Relaxed structures: amorphous SiO2/HfO2 with an oxide layer of 50% Th and 50% Ti

Each slab has the added oxide between SiO2 below and HfO2 above. Learned potentials melted, quenched and relaxed it. DFT then relaxed only its middle, for up to 12 steps.

A slab (Hf24O112Si24Th4Ti4), relaxed in r2SCAN:
168
Lattice="10.5 0 0 0 10.5 0 0 0 30" pbc="T T F"
O 1.498 8.148 5.48
O 4.139 8.991 5.61
O 9.318 9.075 5.582
O 6.758 9.815 5.849
O 3.448 6.298 5.9
Si 2.994 7.885 6.083
Si 0.307 8.926 6.271
O 0.81 10.486 6.374
Si 5.265 9.789 6.536
Si 8.231 9.89 6.508
O 5.073 0.924 6.71
O 8.931 0.849 6.899
O 4.364 3.748 6.941
O 0.397 2.699 7.152
Si 3.603 5.219 7.161
Si 0.012 1.104 7.263
Si 4.455 2.186 7.547
O 2.082 4.79 7.591
O 2.952 1.601 7.746
O 2.825 8.132 7.691
O 10.45 8.149 7.689
O 5.263 8.869 7.913
O 8.076 9.159 7.941
Si 1.056 3.74 8.261
O 4.382 6.175 8.268
O 8.307 6.559 8.36
Si 4.171 7.804 8.549
Si 9.045 8.014 8.519
O 0.596 0.721 8.761
O 5.297 2.321 8.946
Si 2.056 1.378 9.079
O 6.665 4.502 9.061
O 10.365 4.466 9.067
O 1.819 2.94 9.452
Si 7.527 5.787 9.547
Si 6.238 3.189 9.915
O 3.93 8.182 10.075
O 9.276 8.162 10.062
O 6.518 6.799 10.319
O 7.551 2.329 10.367
O 2.602 0.732 10.482
Si 10.185 5.013 10.588
O 8.606 5.353 10.678
O 0.599 6.293 10.97
O 8.84 10.442 11.102
O 5.289 3.656 11.158
Si 8.012 1.267 11.534
Si 9.007 8.876 11.46
O 10.483 3.862 11.661
Si 3.821 8.301 11.673
Si 6.552 7.06 11.928
Si 3.019 0.644 12.048
O 6.658 0.714 12.172
O 2.39 7.798 12.157
O 7.706 8.193 12.188
O 4.007 9.855 12.172
Si 0.865 7.247 12.278
O 5.062 7.541 12.341
O 10.352 8.54 12.279
O 3.968 1.867 12.574
O 8.962 2.004 12.613
Si 4.696 3.351 12.624
O 6.731 5.674 12.738
Si 9.859 3.286 13.024
O 1.896 0.45 13.203
O 3.688 4.392 13.308
O 0.655 6.46 13.649
O 5.963 3.127 13.659
O 8.823 4.296 13.806
O 0.569 3.005 14.024
Th 5.857 0.567 14.141
Ti 7.107 4.597 14.176
O 5.928 8.96 14.555
Si 1.65 10.467 14.757
O 0.958 9.045 14.882
Ti 3.308 4.958 15.068
O 7.773 0.737 15.182
O 6.915 6.247 15.202
O 3.701 6.721 15.152
O 3.134 10.428 15.521
O 0.657 0.984 15.56
Hf 5.391 7.561 15.705
O 1.557 4.87 15.76
Th 0.488 7.073 15.791
Ti 0.762 3.073 15.867
O 7.116 3.944 16.094
O 4.454 4.182 16.146
O 5.182 1.083 16.465
Th 9.203 0.445 16.672
O 9.732 2.884 16.831
O 2.169 2.599 16.909
Ti 7.551 5.59 16.902
Si 4.031 10.491 16.898
O 9.235 5.943 16.965
O 9.311 8.687 16.991
O 4.835 9.064 17.125
O 1.937 7.634 17.352
O 6.289 6.951 17.494
Th 5.69 2.899 17.693
O 3.36 0.56 18.262
O 7.756 1.722 18.339
O 7.416 4.445 18.633
O 7.395 9.632 18.737
O 0.244 1.636 18.805
Hf 2.055 2.716 18.863
O 3.86 3.766 18.89
O 0.547 4.159 18.868
O 0.385 9.594 18.877
Hf 9.217 3.027 18.985
Hf 5.802 8.232 19.043
Hf 9.139 8.417 18.991
Hf 1.916 8.155 19.193
O 3.875 8.755 19.433
O 0.036 7.093 19.604
O 7.7 7.226 19.776
O 5.509 1.341 19.856
O 5.34 6.461 19.982
O 2.399 6.43 20.139
Hf 3.881 0.115 20.312
Hf 7.319 0.486 20.276
Hf 0.36 0.386 20.433
O 2.251 1.409 20.432
Hf 3.923 5.088 20.407
Hf 0.59 5.386 20.418
Hf 7.187 5.435 20.415
O 9.018 1.684 20.584
O 9.119 4.474 20.706
O 9.131 9.554 20.795
O 2.133 4.053 20.907
O 5.693 4.134 20.933
O 1.987 9.464 20.913
O 5.793 9.482 20.855
O 0.391 0.132 22.522
O 3.876 0.125 22.516
O 7.396 0.127 22.521
O 0.392 5.382 22.517
O 3.892 5.378 22.52
O 7.374 5.38 22.521
O 3.885 2.849 22.703
O 0.386 2.859 22.719
O 7.38 2.854 22.709
O 0.391 8.105 22.709
O 3.889 8.101 22.711
O 7.392 8.105 22.719
Hf 2.139 3.972 23
Hf 5.631 3.974 23.004
Hf 9.133 3.969 23.002
Hf 2.139 9.222 23.002
Hf 5.639 9.216 23
Hf 9.142 9.223 23.008
Hf 0.387 1.386 24.105
Hf 3.883 1.385 24.098
Hf 7.383 1.388 24.1
Hf 0.391 6.638 24.099
Hf 3.888 6.634 24.104
Hf 7.387 6.634 24.106
O 2.135 0.094 24.477
O 5.633 0.094 24.464
O 9.141 0.096 24.479
O 2.14 2.536 24.528
O 5.63 2.534 24.528
O 9.129 2.535 24.527
O 2.14 5.345 24.471
O 5.633 5.342 24.482
O 9.136 5.344 24.468
O 2.138 7.786 24.53
O 5.637 7.784 24.531
O 9.143 7.784 24.531

A slab (Hf24O112Si24Th4Ti4), relaxed in r2SCAN:
168
Lattice="10.5 0 0 0 10.5 0 0 0 30" pbc="T T F"
O 9.98 6.447 5.47
O 8.835 9.25 5.491
O 1.002 4.284 5.816
O 8.344 1.584 5.897
Si 9.176 7.733 6.108
O 3.7 4.014 6.234
O 8.813 4.104 6.211
O 4.013 0.08 6.272
O 2.123 1.965 6.337
Si 10.143 5.045 6.31
O 7.734 7.048 6.301
O 5.351 8.254 6.264
Si 8.335 0.041 6.42
O 6.27 3.27 6.482
Si 2.203 3.553 6.642
Si 7.845 2.907 6.733
O 1.362 9.98 6.695
O 6.756 10.362 6.759
Si 2.582 0.539 6.924
O 5.545 5.747 6.852
Si 5.262 9.753 6.888
Si 5.084 4.227 7.05
Si 6.294 7.138 6.981
O 10.095 8.07 7.405
O 9.394 0.018 7.675
Si 0.196 9.522 7.761
O 10.331 5.324 7.913
O 1.98 3.914 8.23
O 7.871 2.614 8.348
O 2.798 0.661 8.523
O 6.611 7.559 8.529
O 4.989 9.603 8.475
O 4.756 4.007 8.619
Si 0.583 4.335 8.959
O 10.26 2.956 9.132
O 0.914 9.46 9.209
Si 6.054 8.805 9.409
Si 8.826 2.533 9.672
O 7.345 9.701 9.683
Si 2.019 0.003 9.794
Si 4.687 4.079 10.209
O 0.935 5.065 10.324
O 8.836 1.095 10.414
O 4.016 5.489 10.649
O 2.979 9.495 10.577
O 1.419 1.134 10.801
O 8.661 3.593 10.903
O 5.369 8.514 10.858
Si 7.635 0.144 10.952
O 4.112 2.701 10.959
O 6.132 3.875 11.005
O 6.35 1.138 11.168
Si 4.012 8.933 11.638
Si 5.592 2.454 11.689
Si 0.883 5.655 11.809
O 0.558 7.191 11.884
Si 3.759 5.968 12.192
O 7.889 9.71 12.23
Si 0.837 1.126 12.329
O 3.456 7.568 12.317
Si 9.239 3.577 12.415
O 2.313 5.274 12.599
O 10.211 2.268 12.656
O 10.353 4.744 12.677
O 0.285 10.183 12.669
O 4.109 10.11 12.758
O 4.936 5.481 13.133
O 7.498 7.061 13.191
O 5.614 2.471 13.298
O 2.124 1.38 13.373
O 8.014 3.953 13.387
Ti 6.783 5.482 13.54
Th 0.54 8.335 13.801
Ti 7.342 8.961 13.841
Si 3.221 0.289 13.945
O 6.753 0.246 14.354
O 5.678 8.342 14.495
Si 5.806 1.502 14.612
O 0.675 6.335 14.671
O 8.973 8.72 14.785
O 2.481 9.584 14.763
O 4.22 1.097 14.932
Th 1.228 4.378 14.986
O 6.695 5.315 15.281
O 9.885 3.541 15.572
O 6.219 2.28 15.98
Ti 5.574 8.395 16.282
O 0.671 8.557 16.329
Th 7.97 4.026 16.501
O 7.213 8.985 16.69
Ti 2.303 9.322 16.739
Hf 9.121 8.294 16.811
O 4.34 9.676 16.899
O 1.657 5.144 16.961
O 8.579 6.397 16.978
O 4.931 6.893 17.088
O 1.878 0.44 17.24
Th 5.014 1.169 18.021
O 2.495 8.115 18.333
O 9.55 4.418 18.428
O 9.382 9.664 18.383
O 7.113 2.325 18.502
O 6.756 4.918 18.544
O 3.223 2.616 18.624
Hf 1.518 6.171 18.57
O 10.213 7.26 18.763
O 10.272 1.826 18.926
Hf 5.249 6.29 18.929
O 6.944 7.475 18.922
Hf 1.739 1.177 19.134
O 3.368 5.587 19.093
Hf 8.512 6.086 19.092
O 6.512 10.384 19.146
Hf 8.445 0.849 19.189
O 3.579 0.081 19.465
O 1.27 4.759 20.04
Hf 10.142 3.534 20.166
Hf 6.725 3.569 20.247
Hf 2.99 8.825 20.206
Hf 10.182 8.758 20.22
O 1.235 10.06 20.231
Hf 3.313 3.851 20.26
Hf 6.889 8.84 20.334
O 5.16 4.875 20.533
O 4.897 7.876 20.468
O 5.04 2.349 20.593
O 8.447 4.76 20.643
O 8.421 2.213 20.739
O 1.448 7.545 20.727
O 8.561 10.043 20.72
O 1.586 2.392 20.752
O 8.541 7.499 20.759
O 3.222 3.454 22.374
O 6.726 3.459 22.376
O 10.223 3.456 22.37
O 3.237 8.708 22.381
O 6.732 8.71 22.386
O 10.228 8.705 22.383
O 3.228 0.932 22.571
O 6.729 0.935 22.577
O 10.228 0.931 22.565
O 3.228 6.185 22.568
O 6.728 6.186 22.576
O 10.228 6.184 22.569
Hf 1.477 2.05 22.855
Hf 4.977 2.05 22.862
Hf 8.479 2.05 22.858
Hf 1.479 7.301 22.863
Hf 4.98 7.302 22.868
Hf 8.48 7.304 22.868
Hf 3.224 4.715 23.955
Hf 6.726 4.715 23.96
Hf 10.226 4.714 23.953
Hf 3.229 9.966 23.962
Hf 6.73 9.968 23.967
Hf 10.23 9.968 23.961
O 1.475 3.425 24.324
O 4.975 3.425 24.329
O 8.477 3.426 24.327
O 1.482 8.676 24.332
O 4.98 8.678 24.337
O 8.48 8.677 24.34
O 1.476 0.618 24.386
O 4.976 0.618 24.391
O 8.483 0.619 24.388
O 1.477 5.864 24.384
O 4.974 5.864 24.391
O 8.479 5.865 24.388

A slab (Hf24O112Si24Th4Ti4), relaxed in r2SCAN:
168
Lattice="10.5 0 0 0 10.5 0 0 0 29" pbc="T T F"
O 6.786 10.088 5.103
O 1.712 0.873 5.232
O 9.535 0.22 5.309
O 4.285 0.281 5.296
O 4.627 8.132 5.363
O 4.343 5.45 5.61
O 7.779 2.079 5.663
O 3.583 2.873 5.655
O 2.183 6.984 5.678
Si 5.308 9.598 5.714
Si 8.001 0.454 5.841
Si 3.167 1.306 5.864
Si 0.483 0.132 6.043
O 9.868 6.897 5.987
Si 3.774 6.914 6.074
O 8.024 4.979 6.254
O 0.832 9.074 6.317
Si 4.42 4.039 6.438
Si 0.841 7.464 6.466
Si 7.532 3.424 6.586
O 5.934 3.531 6.645
Si 8.569 6.41 6.877
O 7.524 7.674 7.119
O 5.565 9.463 7.311
O 7.997 10.326 7.37
O 0.487 0.898 7.49
O 3.092 1.121 7.469
O 3.866 6.94 7.719
O 8.294 2.97 7.938
Si 7.041 9.083 7.872
O 3.903 4.361 7.952
O 1.005 6.893 7.99
Si 1.804 0.98 8.435
O 9.058 6.115 8.387
Si 3.947 5.738 8.825
Si 10.28 6.962 9.091
O 1.756 2.494 9.21
O 10.068 8.579 9.413
O 7.08 8.834 9.407
Si 8.523 2.28 9.472
O 2.058 10.356 9.544
O 9.367 0.81 9.719
O 2.621 5.284 9.706
O 5.286 6 9.666
O 9.299 3.513 10.172
Si 2.25 3.733 10.198
O 7.164 1.952 10.328
O 10.436 6.096 10.433
Si 9.734 9.855 10.415
O 3.565 3.283 11.006
Si 10.094 4.614 11.045
Si 7.019 8.926 11.002
Si 5.641 6.131 11.248
Si 2.135 10.255 11.174
O 1.053 3.967 11.305
O 8.576 9.251 11.401
O 6.112 10.193 11.373
O 6.405 7.551 11.521
O 0.489 10.074 11.509
O 6.659 4.923 11.622
O 2.864 8.897 11.597
Si 6.598 1.22 11.696
O 2.76 1.03 11.92
O 4.231 6.117 12.019
O 5.295 1.919 12.291
Si 3.732 2.32 12.297
O 9.238 4.925 12.389
Ti 3.132 7.427 12.701
O 7.761 1.08 12.808
Si 7.66 4.904 12.905
O 1.464 7.093 13.327
O 3.396 3.027 13.695
O 7.322 6.213 13.752
O 7.474 3.632 13.883
O 4.043 7.802 14.146
Th 0.244 9.222 14.099
Si 8.026 0.476 14.31
O 8.203 9.345 14.272
O 2.14 10.162 14.483
O 9.597 0.863 14.68
O 9.843 7.221 14.65
Hf 0.582 5.651 14.753
O 10.082 3.902 14.96
O 2.558 5.446 15.192
O 6.921 0.97 15.357
Ti 8.374 3.651 15.498
Th 7.75 7.42 15.478
Hf 3.462 3.566 15.656
O 2.114 1.973 15.92
Hf 3.923 6.971 15.946
Hf 3.237 0.228 16.049
O 4.605 1.906 16.107
O 5.729 8.106 16.069
O 4.907 5.033 16.224
O 7.803 5.075 16.417
O 2.798 8.576 16.527
O 0.166 9.361 16.477
O 0.287 5.86 16.643
Th 0.135 1.408 16.748
O 8.441 2.363 16.867
Hf 6.215 1.418 17.254
O 4.75 10.261 17.502
O 2.697 3.96 17.638
O 2.073 0.066 17.776
Ti 1.307 8.673 17.83
O 7.346 10.195 17.821
O 0.157 3.42 17.915
O 4.721 6.951 17.935
O 7.366 7.081 17.878
O 6.449 3.308 18.002
Hf 6.076 5.255 17.955
Ti 0.979 5.059 18.142
O 1.987 6.86 18.057
Hf 5.919 8.681 18.177
O 9.894 1.103 18.852
O 9.838 8.566 18.947
O 4.603 1.722 19.048
Th 8.684 3.299 19.133
O 9.983 5.476 19.236
Hf 3.422 0.065 19.396
Hf 3.439 3.338 19.415
O 4.637 5.028 19.448
Hf 8.686 6.966 19.448
Hf 8.595 10.271 19.43
Hf 3.406 6.849 19.476
O 2.036 8.769 19.711
O 4.553 8.761 19.655
O 7.378 5.244 19.755
O 7.461 1.504 19.869
O 2.211 1.693 19.948
O 2.083 5.118 19.903
O 7.299 8.608 19.917
O 3.258 3.405 21.532
O 8.509 3.401 21.528
O 3.259 6.904 21.53
O 8.508 6.9 21.528
O 3.258 10.402 21.531
O 8.507 10.4 21.529
O 0.73 3.401 21.727
O 5.981 3.401 21.725
O 0.73 6.903 21.725
O 5.979 6.901 21.724
O 0.73 10.403 21.726
O 5.979 10.401 21.724
Hf 1.842 1.652 22.015
Hf 7.092 1.651 22.011
Hf 1.843 5.154 22.015
Hf 7.093 5.151 22.011
Hf 1.844 8.653 22.013
Hf 7.092 8.652 22.011
Hf 4.507 3.401 23.116
Hf 9.755 3.401 23.114
Hf 4.506 6.9 23.114
Hf 9.755 6.9 23.114
Hf 4.507 10.4 23.115
Hf 9.757 10.4 23.115
O 0.401 1.65 23.538
O 3.209 1.654 23.489
O 5.651 1.651 23.537
O 8.458 1.654 23.486
O 0.4 5.151 23.536
O 3.209 5.158 23.49
O 5.651 5.15 23.536
O 8.459 5.153 23.487
O 0.401 8.652 23.538
O 3.209 8.654 23.489
O 5.652 8.65 23.534
O 8.459 8.652 23.486

A slab (Hf24O112Si24Th4Ti4), relaxed in r2SCAN:
168
Lattice="10.5 0 0 0 10.5 0 0 0 29" pbc="T T F"
O 10.209 9.089 5.106
O 7.659 10.104 5.096
O 9.969 1.146 5.193
O 5.818 1.536 5.211
O 5.078 9.391 5.171
O 4.571 6.675 5.287
O 2.568 8.235 5.306
O 1.618 2.688 5.456
Si 9.177 10.267 5.626
Si 6.171 0 5.672
O 4.926 4.071 5.658
O 2.42 5.132 5.697
O 7.561 3.459 5.846
Si 4.148 8.184 5.76
Si 1.2 8.951 5.82
O 1.77 10.483 5.832
Si 0.911 1.338 5.962
Si 6.017 2.934 6.05
Si 4.015 5.354 6.075
Si 1.333 4.062 6.291
O 10.188 4.301 6.298
Si 8.727 3.839 6.935
O 0.701 8.116 7.124
O 6.209 0.022 7.302
O 9.097 10.41 7.266
O 4.386 8.223 7.383
O 0.667 1.459 7.562
O 5.759 2.565 7.621
O 4.184 5.686 7.684
O 1.819 3.884 7.812
O 8.077 5.046 7.796
O 8.884 2.545 7.908
Si 9.695 1.157 8.152
Si 5.887 1.155 8.412
Si 4.749 7.035 8.443
O 6.361 6.863 8.653
Si 0.97 7.788 8.659
O 1.212 6.212 8.935
O 4.492 0.786 9.149
Si 7.37 5.695 9.12
O 2.228 8.692 9.108
Si 1.615 4.653 9.221
O 10.27 8.45 9.457
O 7.013 1.082 9.6
O 9.782 0.676 9.674
O 4.155 7.324 9.945
O 3.019 4.418 9.982
O 6.497 4.671 10.017
O 8.433 6.4 10.119
O 0.473 4.009 10.213
Si 9.733 9.711 10.314
Si 3.009 8.354 10.476
O 8.271 9.089 10.572
Si 4.12 0.68 10.724
O 3.075 1.874 11.021
O 3.527 9.732 11.107
Si 6.968 1.21 11.25
Si 8.382 7.592 11.215
Si 3.259 3.473 11.283
Si 6.302 4.074 11.515
O 5.442 0.815 11.649
O 7.224 2.766 11.56
O 1.935 7.74 11.555
O 0.165 9.802 11.671
Si 0.525 3.716 11.828
O 4.747 3.724 11.773
O 9.77 7.448 12.093
O 7.142 7.592 12.216
O 8.006 0.503 12.263
O 10.488 2.273 12.29
O 2.077 3.886 12.311
Si 0.611 8.336 12.31
O 10.143 4.815 12.664
O 6.72 4.941 12.775
Th 9.474 1.096 13.783
Hf 6.709 6.601 13.806
O 0.869 8.621 13.866
O 8.555 3.07 14.354
Ti 9.676 4.574 14.367
O 4.976 7.186 14.372
O 3.096 1.95 14.515
O 0.532 3.477 15.131
O 8.083 5.492 15.081
O 0.839 0.729 15.425
O 5.883 1.689 15.357
O 7.331 7.92 15.368
Ti 4.283 0.997 15.5
O 10.499 5.994 15.472
O 3.955 9.689 15.545
Ti 1.824 2.302 15.754
Th 1.605 9.089 15.873
O 8.499 1.02 16.065
Th 7.143 3.344 16.253
O 2.596 4.134 16.443
O 5.457 5.287 16.369
Th 5.303 7.844 16.39
Hf 8.794 6.952 16.451
O 9.619 8.899 16.58
O 2.951 7.366 16.726
O 3.138 1.376 16.976
Hf 0.741 4.849 17.019
O 9.368 3.938 17.147
Ti 8.626 10.301 17.328
Hf 4.087 4.62 17.634
O 5.377 3.1 17.731
O 10.155 6.43 17.866
O 7.352 6.596 17.862
O 6.966 9.758 17.901
O 1.036 2.716 17.959
O 1.596 9.199 18.171
O 7.674 2.517 18.43
O 1.885 5.709 18.69
Hf 2.907 7.595 18.718
O 4.497 8.786 18.676
O 9.698 0.506 18.752
Hf 9.632 2.806 18.794
Hf 2.819 1.815 18.949
O 4.59 6.234 18.852
O 4.604 0.948 19.451
O 3.679 3.492 19.451
Hf 6.426 6.261 19.585
Hf 5.966 2.571 19.654
Hf 5.923 9.813 19.672
O 9.948 4.444 19.825
Hf 0.131 6.347 19.799
Hf 0.383 9.637 19.773
O 9.665 8.093 19.885
O 1.702 0.782 20.224
O 6.807 4.414 20.217
O 7.008 0.925 20.311
O 1.701 7.874 20.313
O 6.817 8.04 20.298
O 0.491 2.67 21.901
O 5.742 2.672 21.905
O 0.496 6.173 21.904
O 5.745 6.171 21.904
O 0.494 9.675 21.904
O 5.745 9.674 21.906
O 3.02 2.672 22.103
O 8.27 2.671 22.101
O 3.023 6.17 22.102
O 8.273 6.171 22.099
O 3.023 9.672 22.102
O 8.271 9.672 22.108
Hf 1.909 0.92 22.387
Hf 7.159 0.921 22.391
Hf 1.909 4.421 22.388
Hf 7.159 4.421 22.388
Hf 1.911 7.921 22.388
Hf 7.16 7.921 22.39
Hf 4.495 2.671 23.492
Hf 9.746 2.67 23.489
Hf 4.497 6.17 23.491
Hf 9.745 6.17 23.489
Hf 4.497 9.671 23.491
Hf 9.749 9.67 23.492
O 0.544 0.922 23.861
O 3.351 0.922 23.914
O 5.793 0.923 23.863
O 8.603 0.923 23.916
O 0.541 4.421 23.859
O 3.35 4.422 23.917
O 5.792 4.42 23.861
O 8.601 4.421 23.912
O 0.543 7.922 23.86
O 3.353 7.922 23.913
O 5.793 7.919 23.862
O 8.602 7.918 23.916

A slab (Hf24O112Si24Th4Ti4), relaxed in r2SCAN:
168
Lattice="10.5 0 0 0 10.5 0 0 0 29" pbc="T T F"
O 7.376 3.233 5.002
O 6.539 0.26 5.41
Si 7.037 1.801 5.787
O 9.09 5.178 5.903
Si 7.638 4.477 6.043
O 6.461 5.6 5.956
O 8.537 1.467 6.315
O 4.227 7.091 6.416
O 10.352 9.984 6.372
O 5.668 2.308 6.527
O 6.605 8.215 6.475
O 0.634 2.072 6.596
O 10.481 7.232 6.631
Si 6.073 9.755 6.627
Si 5.798 6.813 6.785
O 4.453 9.65 6.764
Si 9.944 0.983 6.902
O 2.06 8.692 6.897
O 3.15 3.108 6.992
O 0.946 4.693 7.004
Si 10.15 5.696 7.028
Si 0.469 8.68 7.148
Si 3.575 8.362 7.234
Si 1.544 3.213 7.333
O 7.687 3.846 7.541
Si 4.573 2.698 7.653
O 6.627 10.364 8.043
O 5.784 6.479 8.393
O 9.738 0.863 8.502
O 9.519 5.755 8.521
O 4.537 1.378 8.609
O 5.279 3.87 8.568
O 0.088 8.867 8.73
O 3.736 7.984 8.823
O 1.504 2.949 8.921
Si 6.876 3.673 8.926
Si 5.978 0.838 9.174
O 6.98 2.11 9.397
Si 10.486 10.301 9.496
Si 4.781 7.017 9.58
O 1.445 0.456 9.815
Si 10.084 6.076 10.025
O 7.221 4.677 10.09
O 1.202 6.009 10.094
Si 1.611 2.016 10.241
O 3.866 5.904 10.322
O 5.827 0.018 10.539
O 9.365 7.442 10.501
O 5.539 7.879 10.703
O 9.739 10.008 10.89
O 2.988 2.225 11.101
O 9.539 4.993 11.099
Si 2.462 5.92 11.15
O 0.353 2.35 11.255
Si 7.996 4.774 11.489
Si 9.128 8.648 11.525
Si 6.021 9.215 11.476
O 7.58 8.93 11.817
O 2.435 4.54 12.019
O 2.309 7.146 12.187
O 7.896 3.38 12.31
O 7.248 5.949 12.302
Si 3.003 3.098 12.491
Si 0.22 2.444 12.862
O 9.884 8.243 12.928
O 5.256 9.479 12.866
O 1.818 2.289 13.397
O 4.203 3.123 13.537
O 10.335 3.86 13.506
O 10.058 1.234 13.714
O 6.735 1.534 13.73
Si 7.318 3.027 13.764
O 4.676 6.297 13.907
Ti 6.463 6.298 13.906
O 6.585 4.4 14.321
Th 2.174 7.518 14.333
Si 9.165 8.232 14.426
O 8.42 9.661 14.507
O 7.973 7.177 14.595
O 2.826 9.77 14.724
Th 5.118 0.095 14.761
O 1.934 5.109 14.933
O 8.371 2.922 15.045
Ti 8.466 0.858 15.055
Ti 0.337 4.266 15.246
Th 1.411 0.888 15.425
Th 4.225 4.558 15.492
O 10.403 7.953 15.476
O 5.85 8.717 15.605
O 9.523 5.259 15.843
O 6.937 0.731 16.133
O 6.293 6.005 16.107
O 3.286 7.057 16.06
O 3.328 1.877 16.175
O 9.768 0.682 16.298
Hf 7.695 4.465 16.375
O 0.561 2.878 16.471
O 6.002 3.298 16.623
Ti 6.462 7.7 16.907
O 8.155 8.37 17.515
O 4.068 5.201 17.683
Hf 10.035 7.276 17.705
O 1.343 8.389 17.702
O 4.871 0.238 17.824
O 1.425 0.707 17.901
Hf 6.556 1.612 17.939
O 8.352 5.805 17.906
O 1.145 5.867 17.871
O 8.133 3.163 17.972
Hf 2.993 7.059 18.033
O 4.987 7.863 18.009
Hf 9.995 1.725 18.174
O 8.307 0.661 18.33
Hf 3.344 1.629 18.263
O 5.057 2.601 18.977
O 2.631 3.296 19.099
O 10.004 8.465 19.345
O 10.209 3.335 19.368
Hf 4.641 4.47 19.436
Hf 1.331 9.655 19.372
Hf 8.443 4.604 19.459
Hf 1.239 4.657 19.474
Hf 4.939 9.431 19.498
Hf 8.214 9.503 19.475
O 3.061 8.491 19.555
O 6.488 5.181 19.828
O 6.628 8.427 19.824
O 3.057 0.475 19.917
O 6.47 0.473 19.916
O 10.241 0.525 19.885
O 3.016 5.792 19.932
O 10.004 5.858 19.931
O 1.29 4.553 21.583
O 4.784 4.554 21.582
O 8.287 4.558 21.577
O 1.285 9.804 21.58
O 4.793 9.805 21.578
O 8.283 9.806 21.58
O 1.286 1.829 21.78
O 4.789 1.829 21.773
O 8.287 1.834 21.764
O 1.29 7.079 21.775
O 4.787 7.081 21.771
O 8.287 7.081 21.773
Hf 3.037 0.716 22.063
Hf 6.539 0.714 22.062
Hf 10.034 0.716 22.064
Hf 3.038 5.964 22.067
Hf 6.536 5.966 22.062
Hf 10.037 5.967 22.063
Hf 1.287 3.302 23.167
Hf 4.789 3.299 23.164
Hf 8.287 3.3 23.159
Hf 1.287 8.55 23.163
Hf 4.788 8.55 23.162
Hf 8.286 8.551 23.164
O 3.037 4.592 23.541
O 6.535 4.591 23.533
O 10.035 4.594 23.534
O 3.037 9.843 23.532
O 6.536 9.842 23.538
O 10.032 9.843 23.535
O 6.542 2.149 23.587
O 3.039 2.151 23.59
O 10.032 2.152 23.59
O 3.039 7.402 23.591
O 6.536 7.4 23.59
O 10.037 7.402 23.589
